Relaxed structures from a DFT study of a free-standing (211) film of 4 cation layers cut from antipolar orthorhombic (Pbca) HfO2; indexed on a 10.0 × 5.2 × 5.0 Å cell, bare

They can include metastable forms, forms that only their symmetry keeps from distorting, and reference structures, such as a clean host or a free molecule. Many lattices were held, and may come from another functional. Learned potentials proposed many of the starting structures, and made any amorphous part.

A film (32 Hf and 64 O atoms), relaxed in r2SCAN+rVV10:
96
Lattice="7.2538 0 0 0.2457 12.3323 0 0 0 25.2" pbc="T T F"
O 5.151 8.303 7.011
O 2.385 9.562 7.219
O 4.246 3.312 7.252
O 3.255 6.121 7.293
O 7.011 0.173 7.421
O 6.948 5.874 7.452
O 3.563 12.256 7.531
O 1.404 3.18 7.931
O 7.008 10.045 7.947
Hf 4.921 5.04 8.025
Hf 1.595 11.175 8.016
Hf 6.733 7.931 8.124
Hf 3.507 8.205 8.12
Hf 3.255 1.878 8.226
Hf 1.584 5.293 8.208
Hf 5.489 11.422 8.27
Hf 7.105 1.915 8.514
O 1.548 7.365 8.739
O 5.125 1.162 8.826
O 1.519 0.853 9.113
O 5.238 6.895 9.134
O 4.318 9.981 9.133
O 6.118 3.75 9.166
O 3.309 4.807 9.425
O 1.646 10.518 9.908
O 0.723 5.426 10.135
O 6.988 8.389 10.2
O 6.216 11.616 10.182
O 3.407 2.247 10.295
O 3.389 8.023 10.42
O 7.016 1.872 10.594
Hf 1.486 7.245 10.892
O 3.573 12.148 10.944
Hf 5.026 1.013 11.026
Hf 3.392 10.109 11.044
Hf 6.861 4.003 11.096
Hf 1.696 1.147 11.221
Hf 5.342 7.375 11.158
Hf 3.497 4.133 11.312
Hf 7.285 10.259 11.292
O 5.212 5.338 11.386
O 1.543 3.255 11.682
O 5.349 9.501 11.763
O 5.156 2.904 11.978
O 1.738 9.115 12.006
O 2.516 5.894 12.067
O 0.851 12.022 12.114
O 7.089 7.048 12.306
O 5.178 0.241 12.895
O 2.498 1.394 13.133
O 4.409 7.598 13.085
O 7.111 4.384 13.222
O 3.521 10.505 13.195
O 7.164 10.119 13.437
O 3.47 4.033 13.518
O 7.055 1.95 13.814
Hf 1.516 3.154 13.888
Hf 5.228 9.361 13.909
Hf 3.318 6.141 13.979
Hf 7.171 12.245 14.042
Hf 5.406 3.285 14.104
Hf 7.241 6.275 14.174
Hf 1.868 9.511 14.156
Hf 3.527 0.043 14.308
O 1.686 7.472 14.256
O 5.251 5.416 14.606
O 1.87 11.597 14.78
O 1.607 5.04 14.905
O 6.296 8.003 15.018
O 5.525 11.23 15
O 4.291 1.862 15.065
O 3.613 9.102 15.292
O 1.705 2.479 15.774
O 6.149 3.537 16.035
O 7.029 0.393 16.065
O 3.495 6.433 16.088
O 0.941 9.638 16.068
O 7.142 6.125 16.374
O 3.711 12.254 16.462
Hf 5.162 5.372 16.686
Hf 7.024 8.197 16.93
Hf 3.429 1.994 16.992
Hf 1.759 5.408 16.973
Hf 1.752 11.414 17.081
Hf 5.779 11.688 17.075
Hf 0.091 2.246 17.175
Hf 3.664 8.444 17.184
O 3.61 4.107 17.269
O 5.505 9.575 17.253
O 5.319 1.413 17.748
O 1.695 7.363 17.669
O 5.256 7.113 17.779
O 1.758 1.166 17.907
O 0.768 3.974 17.948
O 2.873 10.057 17.982
O 7.361 11.317 18.189
